Relaxed structures: P4/nmm LaOCl(001) on Immm Sr2PdO3(001)

5 cells of LaOCl(001) on 6 of Sr2PdO3(001), with [100] along [010]; the film is strained by +3.0% and −2.6% in the plane and +0.1% along its normal. The learned potential PET-MAD placed the film on the substrate, for up to three pairs of terminations. DFT then relaxed up to 6 Å on each side of the interface, with the rest of the substrate held and the rest of the film rigid, and the same atoms of each slab alone.

The strained slab of P4/nmm LaOCl(001) alone (30 Cl, 30 La and 30 O atoms), relaxed in r2SCAN+rVV10:
90
Lattice="0 3.9924 0 -21.1102 0 0 0 0 33.6" pbc="T T F"
Cl -19.689 2.005 7.297
Cl -15.467 2.006 7.298
Cl -11.245 2.006 7.297
Cl -7.023 2.007 7.297
Cl -2.8 2.006 7.297
La -17.578 0.009 8.695
La -13.357 0.008 8.695
La -9.134 0.008 8.694
La -4.912 0.009 8.694
La -0.69 0.009 8.694
O -19.689 0.009 9.899
O -15.466 0.008 9.899
O -11.244 0.008 9.899
O -7.022 0.009 9.899
O -2.8 0.009 9.899
O -17.578 2.005 9.915
O -13.356 2.005 9.916
O -9.134 2.005 9.915
O -4.912 2.005 9.915
O -0.689 2.005 9.915
La -19.689 2.005 11.12
La -15.466 2.005 11.12
La -11.244 2.005 11.12
La -7.023 2.005 11.12
La -2.801 2.006 11.12
Cl -17.579 0.008 12.454
Cl -13.357 0.008 12.454
Cl -9.135 0.008 12.454
Cl -4.913 0.008 12.454
Cl -0.691 0.008 12.454
Cl -19.69 2.007 14.255
Cl -15.468 2.007 14.255
Cl -11.246 2.007 14.255
Cl -7.024 2.007 14.255
Cl -2.802 2.007 14.255
La -17.579 0.009 15.588
La -13.357 0.009 15.588
La -9.135 0.009 15.588
La -4.913 0.009 15.588
La -0.691 0.009 15.588
O -19.69 0.009 16.788
O -15.468 0.009 16.788
O -11.246 0.009 16.788
O -7.024 0.009 16.788
O -2.802 0.009 16.788
O -17.579 2.005 16.814
O -13.357 2.005 16.814
O -9.135 2.005 16.814
O -4.913 2.005 16.814
O -0.691 2.005 16.814
La -19.69 2.005 18.013
La -15.468 2.005 18.013
La -11.246 2.005 18.013
La -7.024 2.005 18.013
La -2.802 2.005 18.013
Cl -17.579 0.008 19.346
Cl -13.357 0.008 19.346
Cl -9.135 0.008 19.346
Cl -4.913 0.008 19.346
Cl -0.691 0.008 19.346
Cl -19.69 2.007 21.148
Cl -15.468 2.007 21.148
Cl -11.246 2.007 21.148
Cl -7.024 2.007 21.148
Cl -2.802 2.007 21.148
La -17.577 0.01 22.497
La -13.355 0.01 22.497
La -9.133 0.01 22.497
La -4.911 0.01 22.497
La -0.689 0.01 22.497
O -19.684 0.009 23.694
O -15.462 0.009 23.694
O -11.24 0.009 23.694
O -7.018 0.009 23.694
O -2.796 0.009 23.694
O -17.573 2.006 23.715
O -13.351 2.006 23.715
O -9.129 2.006 23.715
O -4.907 2.006 23.715
O -0.685 2.006 23.715
La -19.688 2.006 24.917
La -15.466 2.006 24.917
La -11.244 2.006 24.917
La -7.022 2.006 24.917
La -2.8 2.006 24.917
Cl -17.577 0.013 26.329
Cl -13.355 0.013 26.329
Cl -9.133 0.013 26.329
Cl -4.911 0.013 26.329
Cl -0.689 0.013 26.329
